Relaxed surfaces of Zr5B8Pb2 (R-3m)

Miller indices refer to the conventional cell with roughly a = 3.2 Å, c = 67.6 Å. A slab's termination, or an adsorbate's site, needn't be the most stable one. Unless it was free, the lattice is the bulk crystal's, which may come from another functional.

A (0001) slab (8 B, 2 Pb and 5 Zr atoms), relaxed in r2SCAN:
15
Lattice="3.2069 0 0 -1.6035 2.7773 0 0 0 34.2981" pbc="T T F"
Pb 0 0 7.428
Zr 1.603 0.926 10.165
B 0 1.852 11.846
B 0 0 11.855
Zr 1.603 0.926 13.617
B 0 0 15.386
B 0 1.852 15.385
Zr 1.603 0.926 17.149
B 0 0 18.913
B 0 1.852 18.912
Zr 1.603 0.926 20.681
B 0 1.852 22.444
B 0 0 22.452
Zr 1.603 0.926 24.133
Pb 0 1.852 26.87

A (11-20) slab (56 B, 14 Pb and 35 Zr atoms), relaxed in r2SCAN:
105
Lattice="5.5545 0 0 1.8515 22.6672 0 0 0 24.6207" pbc="T T F"
Pb 3.728 9.687 7.167
Pb 3.678 12.98 7.167
Zr 5.531 6.692 7.364
Zr 1.875 15.976 7.364
Zr 0 0 7.5
Zr 5.551 3.477 7.513
Zr 1.855 19.19 7.513
B 1.886 5.278 7.594
B 3.667 5.255 7.609
B 3.739 17.412 7.609
B 5.52 17.39 7.594
B 1.915 1.759 7.655
B 3.637 1.758 7.656
B 3.769 20.909 7.656
B 5.491 20.908 7.655
Pb 0.838 9.469 8.677
Pb 6.568 13.198 8.677
Zr 2.786 6.985 9.029
Zr 4.62 15.683 9.029
Zr 2.777 0 9.128
B 0.912 1.748 9.122
B 4.643 1.748 9.122
Zr 2.778 3.532 9.113
B 0.919 5.264 9.114
B 4.642 5.268 9.122
B 2.764 17.399 9.122
B 6.487 17.404 9.114
Zr 4.628 19.135 9.113
B 2.763 20.919 9.122
B 6.494 20.919 9.122
Pb 3.685 9.708 10.484
Pb 3.721 12.96 10.484
Zr 0 0 10.725
B 1.846 1.768 10.733
B 3.711 1.767 10.732
Zr 5.558 3.543 10.728
B 1.858 5.346 10.713
B 3.711 5.337 10.714
Zr 5.563 6.996 10.674
Zr 1.843 15.671 10.674
B 3.695 17.331 10.714
B 5.548 17.321 10.713
Zr 1.848 19.124 10.728
B 3.695 20.9 10.732
B 5.56 20.899 10.733
Zr 2.777 0 12.31
B 0.932 1.766 12.31
B 4.626 1.767 12.31
Zr 2.782 3.564 12.31
B 0.938 5.34 12.31
B 4.635 5.347 12.31
Zr 2.801 7.068 12.31
Pb 0.856 9.661 12.31
Pb 6.55 13.007 12.31
Zr 4.605 15.599 12.31
B 2.771 17.321 12.31
B 6.468 17.328 12.31
Zr 4.624 19.103 12.31
B 2.78 20.9 12.31
B 6.474 20.902 12.31
Zr 0 0 13.895
B 1.846 1.768 13.887
B 3.711 1.767 13.888
Zr 5.558 3.543 13.893
B 1.858 5.346 13.908
B 3.711 5.337 13.906
Zr 5.563 6.996 13.947
Zr 1.843 15.671 13.947
B 3.695 17.331 13.906
B 5.548 17.321 13.908
Zr 1.848 19.124 13.893
B 3.695 20.9 13.888
B 5.56 20.899 13.887
Pb 3.685 9.708 14.137
Pb 3.721 12.96 14.137
Zr 2.777 0 15.492
B 0.912 1.748 15.498
B 4.643 1.748 15.499
Zr 2.778 3.532 15.508
B 0.919 5.264 15.507
B 4.642 5.268 15.498
B 2.764 17.399 15.498
B 6.487 17.404 15.507
Zr 4.628 19.135 15.508
B 2.763 20.919 15.499
B 6.494 20.919 15.498
Zr 2.786 6.985 15.592
Zr 4.62 15.683 15.592
Pb 0.838 9.469 15.943
Pb 6.568 13.198 15.943
B 1.915 1.759 16.965
B 3.637 1.758 16.964
B 1.886 5.278 17.027
B 3.667 5.255 17.012
B 3.739 17.412 17.012
B 5.52 17.39 17.027
B 3.769 20.909 16.964
B 5.491 20.908 16.965
Zr 0 0 17.121
Zr 5.551 3.477 17.108
Zr 1.855 19.19 17.108
Zr 5.531 6.692 17.257
Zr 1.875 15.976 17.257
Pb 3.728 9.687 17.454
Pb 3.678 12.98 17.454

A (11-29) slab (56 B, 14 Pb and 35 Zr atoms), relaxed in r2SCAN:
105
Lattice="5.5545 0 0 -0.9258 23.172 0 0 0 28.4173" pbc="T T F"
Pb 1.011 12.114 6.972
Zr 4.659 14.92 7.804
Pb 3.875 11.957 8.441
B 0.955 16.229 8.409
B 2.731 16.21 8.386
Zr 4.631 17.965 8.736
B 0.984 19.582 9.275
B 2.71 19.576 9.275
Zr 1.823 14.209 9.375
Zr 4.628 21.321 9.538
B -0.021 15.832 9.874
B 3.703 15.837 9.864
B 0.987 22.989 10.102
B 2.709 22.988 10.1
Pb 1.01 11.161 10.166
Zr 1.848 17.519 10.285
Zr -0.01 1.52 10.367
B -0.016 19.242 10.708
B 3.713 19.241 10.707
B 1.877 3.242 10.868
B 3.661 3.221 10.874
Zr -0.03 4.674 10.972
Zr 4.62 13.769 10.969
Zr 1.849 20.935 11.123
Pb 3.718 7.511 11.32
B 0.913 15.379 11.408
B 2.766 15.364 11.399
B -0.017 22.631 11.524
B 3.715 22.631 11.524
Zr 4.621 17.112 11.846
Zr 2.773 1.194 11.935
Pb 3.801 10.714 11.917
B 0.91 2.877 12.344
B 0.916 18.836 12.265
B 2.782 18.835 12.264
B 4.635 2.881 12.352
Zr 1.824 13.312 12.539
Zr 2.77 4.552 12.662
Zr 4.627 20.554 12.672
Pb 0.848 7.093 12.836
B -0.008 14.978 12.95
B 3.691 14.983 12.952
B 0.918 22.269 13.092
B 2.784 22.268 13.091
Zr 1.847 16.713 13.373
Zr 0.001 0.824 13.507
Pb 0.947 10.293 13.793
B 0.004 18.459 13.795
B 3.696 18.462 13.796
B 1.853 2.583 13.919
B 3.709 2.572 13.915
Zr 4.624 12.96 14.145
Zr 1.852 20.176 14.209
Zr 0.005 4.22 14.272
B 0.92 14.609 14.502
B 2.776 14.597 14.499
Pb 3.682 6.888 14.624
B 0.007 21.891 14.622
B 3.699 21.893 14.623
Zr 4.628 16.356 14.91
Zr 2.782 0.467 15.044
B 0.919 18.085 15.326
B 2.785 18.083 15.325
B 0.938 2.197 15.466
B 4.637 2.203 15.467
Pb 3.781 10.088 15.582
Zr 4.63 19.799 15.746
Zr 1.859 12.628 15.755
Zr 2.805 3.868 15.879
B -0.006 14.299 16.065
B 3.719 14.303 16.074
B 0.921 21.518 16.153
B 2.787 21.516 16.153
Pb 0.827 6.466 16.5
Zr 1.855 15.986 16.482
Zr 0.007 0.068 16.572
B -0.012 17.721 16.894
B 3.72 17.721 16.894
B 1.862 1.816 17.019
B 3.716 1.801 17.009
Pb 0.911 9.67 17.097
Zr 1.854 19.417 17.295
Zr 0.009 3.412 17.449
Zr 4.659 12.507 17.445
B 2.752 13.939 17.549
B 0.968 13.959 17.543
B -0.01 21.111 17.711
B 3.719 21.11 17.709
Zr 4.639 15.661 18.051
Zr 1.855 22.833 18.133
Pb 3.618 6.02 18.251
B 0.994 17.365 18.317
B 2.716 17.363 18.315
B 4.65 1.349 18.543
B 0.926 1.344 18.553
Zr 4.63 19.032 18.879
Zr 2.806 2.972 19.042
B 0.993 20.776 19.143
B 2.719 20.77 19.142
Zr 4.626 22.387 19.682
B 1.897 0.971 20.031
B 3.674 0.951 20.009
Pb 0.754 5.223 19.976
Zr -0.03 2.261 20.613
Pb 3.618 5.067 21.445

A (0 1 -1 11) slab (40 B, 10 Pb and 25 Zr atoms), relaxed in r2SCAN with the first 25 atoms held:
75
Lattice="3.2069 0 0 1.6035 24.8496 0 0 0 27.5463" pbc="T T F"
B 3.207 0.094 11.602
Pb 1.603 12.254 11.99
B 1.603 16.978 12.083
Zr 3.207 15.059 12.236
B 3.207 24.564 12.446
Zr 1.603 22.573 12.567
B 3.207 20.582 12.687
Zr 1.603 5.238 12.898
B 3.207 3.319 13.051
Pb 3.207 8.043 13.143
B 1.603 20.203 13.532
Zr 3.207 18.211 13.652
B 1.603 16.222 13.773
B 1.603 2.937 13.894
Zr 3.207 0.948 14.015
B 3.207 23.805 14.135
Pb 3.207 11.116 14.524
B 3.207 15.84 14.616
Zr 1.603 13.921 14.769
B 1.603 23.426 14.98
Zr 3.207 21.435 15.1
B 1.603 19.444 15.221
Zr 3.207 4.1 15.431
B 1.603 2.181 15.584
Pb 1.603 6.905 15.676
Pb 3.207 10.206 7.414
Zr 1.603 24.733 7.607
Zr 1.603 7.267 7.68
B 3.207 22.937 7.797
B 3.207 5.612 8.147
B 1.603 22.483 8.452
Zr 3.207 20.492 8.631
B 1.603 5.171 8.841
B 1.603 18.618 8.865
Zr 3.207 3.218 8.989
B 1.603 1.196 9.096
Pb 3.207 13.53 9.123
B 3.207 18.153 9.498
Zr 1.603 16.277 9.705
B 3.207 0.83 9.907
Zr 3.207 23.715 10.098
Pb 1.603 9.279 10.211
B 1.603 21.7 10.16
Zr 3.207 6.418 10.391
B 1.603 4.467 10.527
B 3.207 21.323 10.995
Zr 1.603 19.362 11.179
B 3.207 4.07 11.345
B 3.207 17.366 11.251
Zr 1.603 2.076 11.485
B 3.207 19.052 16.049
Zr 1.603 17.065 16.116
B 3.207 15.085 16.313
B 3.207 1.815 16.409
Zr 3.207 24.654 16.485
B 1.603 22.683 16.681
B 1.603 14.702 17.145
Zr 3.207 12.736 17.257
Pb 1.603 9.88 17.459
B 3.207 22.313 17.52
B 3.207 18.249 17.748
Zr 1.603 20.251 17.65
Zr 1.603 2.942 17.944
B 3.207 1.072 18.127
B 1.603 17.806 18.426
Pb 3.207 5.677 18.55
Zr 3.207 15.971 18.684
B 1.603 0.643 18.769
B 1.603 13.967 18.809
Zr 1.603 23.663 19.036
B 3.207 21.585 19.277
B 3.207 13.514 19.493
B 1.603 21.404 19.727
Zr 1.603 11.887 19.985
Pb 3.207 8.933 20.256

A (1 1 -2 12) slab (56 B, 14 Pb and 35 Zr atoms), relaxed in r2SCAN with the first 59 atoms held:
105
Lattice="5.5545 0 0 1.8515 23.5572 0 0 0 29.5115" pbc="T T F"
B 3.703 14.093 11.77
B 5.555 14.09 11.769
Zr 5.555 3.233 12.03
Pb 0.926 9.47 12.129
B 2.777 21.328 12.151
B 6.48 21.328 12.151
Zr 1.852 15.791 12.251
Zr 4.629 23.029 12.632
B 3.703 17.492 12.732
B 5.555 17.492 12.732
Pb 3.703 5.792 12.754
Zr 4.629 12.029 12.853
B 0.926 1.17 13.113
B 4.629 1.173 13.114
Zr 1.852 19.192 13.213
B 2.777 13.653 13.312
B 6.48 13.656 13.313
Zr 2.777 2.797 13.573
Pb 3.703 9.034 13.672
B 3.703 20.891 13.694
B 5.555 20.892 13.694
Zr 4.629 15.354 13.793
Zr 1.852 22.592 14.175
Pb 0.926 5.355 14.297
B 2.777 17.055 14.275
B 6.48 17.055 14.275
Zr 1.852 11.593 14.396
B 1.852 0.736 14.657
B 3.703 0.733 14.656
Zr 4.629 18.755 14.756
B 3.703 13.22 14.856
B 5.555 13.216 14.855
Zr 5.555 2.36 15.116
Pb 0.926 8.597 15.214
B 2.777 20.455 15.237
B 6.48 20.455 15.237
Zr 1.852 14.918 15.336
Zr 4.629 22.156 15.718
Pb 3.703 4.919 15.84
B 3.703 16.618 15.818
B 5.555 16.619 15.818
Zr 4.629 11.156 15.938
B 0.926 0.296 16.198
B 4.629 0.3 16.199
Zr 1.852 18.318 16.299
B 2.777 12.78 16.398
B 6.48 12.783 16.399
Zr 2.777 1.923 16.659
Pb 3.703 8.161 16.757
B 3.703 20.018 16.78
B 5.555 20.018 16.78
Zr 4.629 14.481 16.879
Zr 1.852 21.719 17.261
Pb 0.926 4.482 17.383
B 2.777 16.182 17.361
B 6.48 16.182 17.36
Zr 1.852 10.72 17.481
B 3.703 23.42 17.742
B 5.555 23.417 17.741
Pb 3.743 11.141 7.144
Zr 1.884 13.779 8.131
Pb 1.055 10.811 8.625
B 5.518 15.041 8.778
B 3.745 15.053 8.793
Zr 1.86 16.776 9.181
Zr 4.616 13.009 9.696
B 3.766 18.367 9.78
B 5.494 18.364 9.781
Zr 1.856 20.1 10.115
B 2.767 14.603 10.241
B 6.492 14.613 10.237
Pb 3.742 9.914 10.26
Zr 4.632 16.271 10.716
B 3.766 21.743 10.741
B 5.489 21.744 10.74
Zr 1.848 23.492 11.09
B 2.765 17.971 11.202
B 6.495 17.971 11.2
Zr 1.847 12.512 11.275
B 1.887 1.647 11.687
B 3.67 1.63 11.691
Zr 4.629 19.647 11.677
B 3.736 12.323 17.82
B 5.519 12.306 17.824
Zr 4.629 17.863 17.835
Zr 5.559 1.441 18.236
B 2.762 19.539 18.311
B 6.493 19.539 18.31
Zr 1.855 14.018 18.422
B 3.769 15.765 18.772
B 5.491 15.767 18.77
Zr 4.625 21.239 18.795
Pb 3.664 4.038 19.252
B 2.766 22.897 19.275
B 6.491 22.907 19.27
Zr 1.847 17.41 19.396
B 3.764 19.146 19.73
B 5.492 19.143 19.731
Zr 2.79 0.944 19.815
Zr 1.843 20.734 20.33
B 3.739 22.469 20.734
B 5.512 22.457 20.719
Pb 0.797 3.142 20.886
Zr 5.522 0.173 21.38
Pb 3.663 2.812 22.367

A (11-23) slab (56 B, 14 Pb and 35 Zr atoms), relaxed in r2SCAN:
105
Lattice="5.5545 0 0 -0.9258 22.7239 0 0 0 25.9585" pbc="T T F"
Pb 0.896 13.155 7.164
Zr 4.659 15.87 7.545
B 0.96 17.294 7.895
B 2.74 17.277 7.886
Zr 4.635 19.053 7.935
B 0.991 20.759 8.208
B 2.711 20.757 8.213
Zr 4.629 22.523 8.186
B 1.912 1.54 8.471
B 3.634 1.54 8.47
Zr -0.008 3.266 8.457
Zr -0.035 6.478 8.548
Pb 3.675 9.479 8.565
Pb 3.73 12.88 8.603
B 3.659 5.03 8.68
B 1.878 5.05 8.669
Zr 1.853 15.466 9.189
B -0.01 17.146 9.409
B 3.712 17.151 9.401
Zr 1.853 18.884 9.534
B -0.014 20.657 9.672
B 3.717 20.658 9.672
Zr 1.85 22.403 9.809
B 0.909 1.419 9.932
B 4.64 1.419 9.932
Pb 0.809 9.184 10.034
Zr 2.772 3.2 10.058
B 0.91 4.926 10.187
B 4.633 4.931 10.194
Zr 2.769 6.638 10.23
Pb 0.939 12.59 10.439
Zr 4.624 15.281 10.82
B 2.777 16.945 10.99
B 0.918 16.959 10.992
Zr 4.627 18.743 11.141
B 0.918 20.515 11.275
B 2.784 20.514 11.276
Zr 4.627 22.279 11.4
B 1.843 1.318 11.539
B 3.709 1.316 11.538
Zr -0.001 3.091 11.668
B 1.851 4.891 11.789
B 3.707 4.879 11.788
Zr 0.004 6.548 11.874
Pb 3.673 9.237 11.857
Pb 3.77 12.506 12.262
Zr 1.832 15.116 12.447
B -0.004 16.821 12.579
B 3.697 16.828 12.579
Zr 1.85 18.603 12.714
B 0.005 20.396 12.848
B 3.698 20.397 12.848
Zr 1.852 22.158 12.979
B 0.931 1.196 13.111
B 4.623 1.197 13.111
Zr 2.778 2.99 13.245
B 0.932 4.764 13.379
B 4.633 4.772 13.38
Zr 2.797 6.477 13.512
Pb 0.859 9.086 13.697
Pb 0.955 12.356 14.102
Zr 4.624 15.044 14.084
B 0.922 16.714 14.171
B 2.777 16.702 14.17
Zr 4.63 18.502 14.29
B 0.92 20.277 14.42
B 2.785 20.275 14.419
Zr 4.63 22.038 14.558
B 1.844 1.078 14.682
B 3.71 1.077 14.683
Zr 0.002 2.849 14.817
B 1.852 4.647 14.969
B 3.711 4.634 14.966
Zr 0.005 6.311 15.138
Pb 3.69 9.002 15.519
Zr 1.859 14.954 15.729
B -0.004 16.662 15.764
B 3.719 16.666 15.772
Pb 3.819 12.408 15.925
Zr 1.857 18.393 15.901
B -0.012 20.173 16.027
B 3.72 20.174 16.026
Zr 1.853 21.914 16.149
B 0.912 0.935 16.287
B 4.643 0.935 16.287
Zr 2.775 2.708 16.425
B 4.638 4.447 16.55
B 0.916 4.442 16.558
Zr 2.775 6.126 16.77
B 2.751 16.542 17.289
B 0.97 16.562 17.278
Pb 0.899 8.712 17.355
Pb 0.953 12.113 17.393
Zr 4.664 15.114 17.41
Zr 4.636 18.327 17.502
B 0.995 20.052 17.489
B 2.717 20.053 17.488
B 1.918 0.836 17.745
B 3.638 0.834 17.751
Zr 4.629 21.793 17.773
Zr -0.006 2.539 18.024
B 1.889 4.316 18.073
B 3.669 4.298 18.064
Zr -0.03 5.722 18.414
Pb 3.733 8.438 18.794

A (11-26) slab (56 B, 14 Pb and 35 Zr atoms), relaxed in r2SCAN with the first 41 atoms held:
105
Lattice="5.5545 0 0 1.8515 22.893 0 0 0 27.2292" pbc="T T F"
Zr 2.777 5.798 11.418
Zr 1.852 18.046 11.532
Pb 0.926 8.431 11.791
B 3.703 19.796 11.779
B 5.555 19.796 11.779
Zr 1.852 21.545 12.027
B 1.852 0.401 12.274
B 3.703 0.402 12.274
Pb 6.48 11.767 12.263
Zr 5.555 2.152 12.522
Zr 4.629 14.4 12.635
B 1.852 3.902 12.77
B 3.703 3.899 12.769
B 2.777 16.071 12.872
B 6.48 16.074 12.872
Zr 5.555 5.573 13.006
Zr 4.629 17.821 13.12
Pb 3.703 8.206 13.379
B 2.777 19.572 13.367
B 6.48 19.571 13.367
Zr 4.629 21.321 13.615
B 0.926 0.177 13.862
B 4.629 0.177 13.862
Pb 3.703 11.542 13.851
Zr 2.777 1.927 14.11
Zr 1.852 14.175 14.223
B 0.926 3.674 14.357
B 4.629 3.678 14.357
B 3.703 15.849 14.46
B 5.555 15.846 14.459
Zr 2.777 5.348 14.594
Zr 1.852 17.597 14.707
Pb 0.926 7.982 14.966
B 3.703 19.347 14.955
B 5.555 19.347 14.955
Zr 1.852 21.096 15.202
Pb 0.926 11.318 15.438
B 3.703 22.845 15.45
B 5.555 22.845 15.45
Zr 5.555 1.703 15.697
Zr 4.629 13.951 15.811
Pb 3.742 12.649 7.078
Zr 1.886 15.472 7.738
B 3.742 16.83 8.216
B 5.515 16.806 8.187
Zr 1.858 18.592 8.357
Pb 1.044 12.607 8.564
B 3.768 20.254 8.74
B 5.494 20.252 8.74
Zr 1.854 22.015 8.833
B 1.913 0.839 9.233
B 3.637 0.839 9.232
Zr 5.548 2.581 9.345
Zr 4.614 14.913 9.377
B 3.668 4.339 9.705
B 1.884 4.357 9.701
Zr 5.535 5.811 9.733
B 2.767 16.587 9.708
B 6.489 16.59 9.699
Zr 4.631 18.303 9.947
Pb 3.842 8.665 10.138
B 2.765 20.057 10.198
B 6.494 20.056 10.197
Pb 3.678 11.927 10.307
Zr 4.628 21.784 10.445
B 0.911 0.618 10.683
B 4.643 0.617 10.682
Zr 2.775 2.385 10.922
Zr 1.845 14.646 11.013
B 0.914 4.093 11.194
B 4.636 4.096 11.2
B 3.697 16.299 11.283
B 5.556 16.288 11.275
B 3.709 3.45 15.946
B 1.85 3.46 15.954
B 2.77 15.652 16.03
B 6.492 15.656 16.035
Zr 5.561 5.103 16.216
Zr 4.631 17.363 16.307
B 2.763 19.131 16.547
B 6.496 19.131 16.546
Zr 4.629 20.857 16.784
Pb 3.728 7.822 16.923
B 2.763 22.585 17.032
B 6.492 22.585 17.031
Pb 3.564 11.083 17.091
Zr 2.775 1.445 17.282
B 0.917 3.158 17.53
B 4.639 3.162 17.521
Zr 1.871 13.938 17.496
B 3.738 15.41 17.525
B 5.522 15.391 17.529
Zr 2.792 4.835 17.852
Zr 1.858 17.168 17.884
B 3.769 18.91 17.997
B 5.493 18.909 17.996
Zr 1.849 20.626 18.396
B 3.764 22.39 18.489
B 5.49 22.388 18.49
Pb 0.807 7.141 18.666
Zr 5.548 1.157 18.872
B 1.891 2.943 19.042
B 3.664 2.918 19.013
Zr 5.52 4.277 19.491
Pb 3.664 7.1 20.151

A (11-29) slab (56 B, 14 Pb and 35 Zr atoms), relaxed in r2SCAN:
105
Lattice="5.5545 0 0 -0.9258 23.172 0 0 0 25.8785" pbc="T T F"
Pb 0.896 10.775 7.42
Zr 1.853 16.899 7.595
Zr -0.044 3.833 7.978
B -0.04 18.426 7.984
B 3.741 18.425 7.984
B 1.951 2.597 8.067
B 3.569 2.583 8.072
Zr 4.66 13.356 8.238
Zr 1.851 20.215 8.246
Pb 3.621 6.96 8.365
B 0.956 14.841 8.748
B 2.746 14.832 8.737
Pb 3.71 10.301 8.829
B -0.068 21.904 8.771
B 3.769 21.908 8.775
Zr 2.771 0.449 8.981
Zr 4.628 16.452 9.11
B 0.923 2.227 9.445
B 4.614 2.233 9.456
B 0.937 18.17 9.472
B 2.766 18.167 9.473
Zr 1.853 12.799 9.737
Zr 2.765 3.955 9.814
Pb 0.71 6.354 9.762
Zr 4.628 19.856 9.796
B -0.001 14.397 10.239
B 3.706 14.4 10.233
B 0.933 21.585 10.205
B 2.768 21.584 10.204
Zr -0.002 0.157 10.58
Pb 0.958 9.759 10.606
Zr 1.852 16.104 10.664
B 1.857 1.913 10.983
B 3.696 1.901 10.98
B 0.004 17.805 11.032
B 3.698 17.806 11.033
Zr 0.004 3.548 11.341
Zr 4.627 12.363 11.333
Zr 1.851 19.523 11.39
Pb 3.688 6.255 11.684
B 0.921 13.992 11.782
B 2.774 13.982 11.779
B 0.005 21.242 11.763
B 3.698 21.243 11.764
Zr 1.853 22.997 12.139
Zr 4.626 15.717 12.197
Pb 3.774 9.425 12.384
B 0.93 1.565 12.544
B 4.632 1.569 12.548
B 0.921 17.46 12.579
B 2.781 17.46 12.579
Zr 1.831 11.95 12.917
Zr 4.629 19.178 12.939
Zr 2.798 3.233 12.961
B -0.004 13.614 13.33
B 3.698 13.619 13.335
B 0.922 20.895 13.299
B 2.783 20.895 13.3
Pb 0.855 5.758 13.495
Zr 1.85 15.358 13.74
Zr 4.632 22.638 13.681
B 1.855 1.201 14.1
B 3.708 1.191 14.097
B 0.005 17.112 14.114
B 3.698 17.114 14.116
Pb 0.941 8.928 14.195
Zr 0.002 2.82 14.545
Zr 4.624 11.635 14.538
Zr 1.852 18.832 14.488
B 0.005 20.549 14.845
B 3.699 20.55 14.846
B 0.933 13.282 14.899
B 2.772 13.27 14.896
Zr 1.851 22.252 15.215
Pb 3.67 5.424 15.273
Zr 4.63 15.026 15.299
B 0.923 0.783 15.646
B 4.63 0.786 15.639
B 0.935 16.771 15.675
B 2.77 16.77 15.674
Zr 2.776 2.384 16.141
Pb 3.919 8.829 16.117
Zr 1.864 11.228 16.065
Zr 4.629 18.499 16.082
B 0.014 12.951 16.422
B 3.705 12.956 16.433
B 0.937 20.188 16.405
B 2.766 20.185 16.406
Zr 4.629 21.903 16.769
Zr 1.858 14.734 16.898
Pb 0.919 4.882 17.05
B 3.673 0.342 17.13
B 1.883 0.352 17.142
B -0.066 16.447 17.104
B 3.772 16.451 17.108
Pb 1.008 8.223 17.514
Zr -0.031 1.827 17.641
Zr 1.852 18.14 17.632
B 1.06 12.6 17.807
B 2.677 12.586 17.812
Zr 4.673 11.35 17.901
B -0.038 19.93 17.895
B 3.743 19.929 17.895
Zr 1.85 21.456 18.284
Pb 3.732 4.408 18.458

A (1 1 -2 12) slab (56 B, 14 Pb and 35 Zr atoms), relaxed in r2SCAN with the first 37 atoms held:
105
Lattice="5.5545 0 0 1.8515 23.5572 0 0 0 25.4185" pbc="T T F"
Zr 1.852 15.085 10.806
B 1.852 4.229 11.067
B 3.703 4.226 11.066
Zr 4.629 22.247 11.166
B 3.703 16.712 11.267
B 5.555 16.709 11.266
Zr 5.555 5.852 11.527
B 0.926 0.39 11.647
B 4.629 0.39 11.647
Pb 6.48 12.09 11.625
Zr 1.852 18.41 11.747
Zr 2.777 2.091 12.129
B 3.703 20.111 12.228
B 5.555 20.111 12.228
Pb 3.703 8.411 12.251
Zr 4.629 14.649 12.349
B 0.926 3.789 12.609
B 4.629 3.792 12.61
Zr 1.852 21.811 12.709
B 2.777 16.272 12.808
B 6.48 16.276 12.809
Zr 2.777 5.416 13.069
Pb 3.703 11.653 13.168
B 3.703 23.511 13.19
B 5.555 23.511 13.19
Zr 4.629 17.974 13.29
Zr 5.555 1.655 13.672
Pb 0.926 7.975 13.793
B 2.777 19.675 13.771
B 6.48 19.674 13.771
Zr 1.852 14.212 13.892
B 1.852 3.356 14.153
B 3.703 3.352 14.152
Zr 4.629 21.374 14.252
B 3.703 15.839 14.352
B 5.555 15.836 14.351
Zr 5.555 4.979 14.612
Pb 0.864 10.243 7.5
Zr 5.554 3.366 7.613
Zr 1.84 16.254 7.709
B 2.639 21.431 7.872
B 6.62 21.429 7.874
B 1.876 4.95 8.041
B 3.681 4.942 8.049
Pb 6.563 13.338 8.07
Zr 4.627 23.155 8.124
Zr 5.551 6.47 8.235
B 5.518 17.547 8.284
B 3.746 17.555 8.279
Pb 3.602 9.063 8.588
Zr 1.855 19.276 8.644
B 0.89 1.305 8.665
B 4.664 1.307 8.667
Zr 2.778 2.914 9.054
B 3.731 21.001 9.107
B 5.528 21.002 9.107
Zr 4.624 15.537 9.265
B 0.913 4.607 9.537
B 4.645 4.615 9.543
Pb 3.758 12.5 9.664
Zr 1.852 22.754 9.657
B 2.776 17.158 9.759
B 6.481 17.165 9.763
Zr 2.784 6.256 9.868
B 1.854 0.816 10.119
B 3.701 0.815 10.117
Zr 4.629 18.85 10.184
Pb 0.868 8.836 10.395
Zr 5.555 2.525 10.631
B 2.771 20.554 10.69
B 6.487 20.554 10.69
B 2.771 23.067 14.728
B 6.486 23.067 14.728
Zr 1.851 17.54 14.788
Pb 0.984 11.229 15.024
Zr 2.777 1.215 15.234
B 3.705 19.25 15.302
B 5.552 19.248 15.3
Zr 4.622 13.809 15.551
B 0.925 2.9 15.655
B 4.63 2.907 15.66
Pb 3.648 7.564 15.755
Zr 1.851 20.868 15.761
B 2.761 15.45 15.875
B 6.493 15.458 15.882
Zr 2.782 4.528 16.153
B 3.73 22.62 16.311
B 5.527 22.62 16.312
Zr 4.628 17.151 16.365
Zr 5.551 0.789 16.774
Pb 3.804 11.001 16.83
B 2.742 18.758 16.751
B 6.516 18.759 16.753
B 1.888 2.517 17.135
B 3.66 2.51 17.139
Zr 1.855 13.595 17.184
Pb 0.843 6.727 17.348
Zr 4.63 20.467 17.295
B 3.725 15.122 17.37
B 5.53 15.115 17.377
B 2.638 22.193 17.545
B 6.619 22.191 17.546
Zr 5.566 3.811 17.71
Zr 1.852 16.698 17.805
Pb 0.987 9.822 17.919
